Relaxed crystal structures

CaMg4O2(AsO4)2 (P-1), no spin, relaxed in r2SCAN+U:
{"group": "P-1", "cell": {"a": 5.315, "b": 6.443, "c": 6.603, "alpha": 100.19, "beta": 93.92, "gamma": 97.8}, "sites": [["Ca", "1a", 0, 0, 0], ["Mg", "2i", 0.1567, 0.6584, 0.265], ["Mg", "2i", 0.2463, 0.1119, 0.5389], ["As", "2i", 0.4115, 0.6569, 0.7616], ["O", "2i", 0.0462, 0.9336, 0.3041], ["O", "2i", 0.215, 0.4268, 0.6657], ["O", "2i", 0.2821, 0.3787, 0.194], ["O", "2i", 0.3062, 0.769, 0.983], ["O", "2i", 0.4023, 0.8066, 0.5673]]}

Mg5O2(AsO4)2 (P-1), no spin, relaxed in r2SCAN+U:
{"group": "P-1", "cell": {"a": 7.784, "b": 7.792, "c": 8.125, "alpha": 65.79, "beta": 65.98, "gamma": 76.16}, "sites": [["Mg", "2i", 0.0311, 0.1266, 0.1298], ["Mg", "2i", 0.1647, 0.0719, 0.4534], ["Mg", "2i", 0.2078, 0.7414, 0.2379], ["Mg", "2i", 0.3476, 0.4021, 0.0448], ["Mg", "2i", 0.4594, 0.3868, 0.3647], ["As", "2i", 0.1026, 0.4993, 0.7335], ["As", "2i", 0.3932, 0.0013, 0.7601], ["O", "2i", 0.0025, 0.7058, 0.129], ["O", "2i", 0.0734, 0.3241, 0.2238], ["O", "2i", 0.0884, 0.9277, 0.3538], ["O", "2i", 0.1956, 0.5139, 0.5029], ["O", "2i", 0.2365, 0.9481, 0.6971], ["O", "2i", 0.2731, 0.5162, 0.8021], ["O", "2i", 0.2846, 0.9913, 0.9898], ["O", "2i", 0.397, 0.568, 0.1422], ["O", "2i", 0.4207, 0.1715, 0.2673], ["O", "2i", 0.4813, 0.2081, 0.6128]]}
